Relaxed crystal structures

NdScNiAs2 (P63mc), relaxed in r2SCAN:
{"group": "P6_3mc", "cell": {"a": 4.105, "c": 13.595}, "sites": [["Nd", "2b", "1/3", "2/3", 0], ["Sc", "2b", "1/3", "2/3", 0.2647], ["Ni", "2a", 0, 0, 0.1752], ["As", "2a", 0, 0, 0.3619], ["As", "2b", "1/3", "2/3", 0.6343]]}

NdNi2As2 (I4/mmm), relaxed in r2SCAN:
{"group": "I4/mmm", "cell": {"a": 4.081, "c": 9.97}, "sites": [["Nd", "2a", 0, 0, 0], ["Ni", "4d", 0, 0.5, 0.25], ["As", "4e", 0, 0, 0.3664]]}

NdNiAs (P63/mmc), relaxed in r2SCAN:
{"group": "P6_3/mmc", "cell": {"a": 4.089, "c": 8.097}, "sites": [["Nd", "2a", 0, 0, 0], ["Ni", "2c", "1/3", "2/3", 0.25], ["As", "2d", "1/3", "2/3", 0.75]]}

Nd2Ni3As4 (C222), relaxed in r2SCAN:
{"group": "C222", "cell": {"a": 5.738, "b": 9.82, "c": 5.724}, "sites": [["Nd", "4k", 0.25, 0.25, 0.2498], ["Ni", "2b", 0, 0.5, 0], ["Ni", "2c", 0.5, 0, 0.5], ["Ni", "2d", 0, 0, 0.5], ["As", "8l", 0.2593, 0.6152, 0.2427]]}

NdNi4As3 (P4/mmm), relaxed in r2SCAN:
{"group": "P4/mmm", "cell": {"a": 4.011, "c": 7.625}, "sites": [["Nd", "1b", 0, 0, 0.5], ["Ni", "4i", 0, 0.5, 0.1696], ["As", "1a", 0, 0, 0], ["As", "2h", 0.5, 0.5, 0.3251]]}

NdNiAs2 (P4/nmm), relaxed in r2SCAN:
{"group": "P4/nmm", "origin": 2, "cell": {"a": 3.986, "c": 9.826}, "sites": [["Nd", "2c", 0.25, 0.25, 0.2402], ["Ni", "2b", 0.75, 0.25, 0.5], ["As", "2a", 0.75, 0.25, 0], ["As", "2c", 0.25, 0.25, 0.6285]]}

NdNi2As2 (I4/mmm), no spin, relaxed in r2SCAN:
{"group": "I4/mmm", "cell": {"a": 4.08, "c": 9.971}, "sites": [["Nd", "2a", 0, 0, 0], ["Ni", "4d", 0, 0.5, 0.25], ["As", "4e", 0, 0, 0.3663]]}

NdScNi4 (F-43m), relaxed in r2SCAN:
{"group": "F-43m", "cell": {"a": 7.055}, "sites": [["Nd", "4a", 0, 0, 0], ["Sc", "4c", 0.25, 0.25, 0.25], ["Ni", "16e", 0.6237, 0.6237, 0.6237]]}
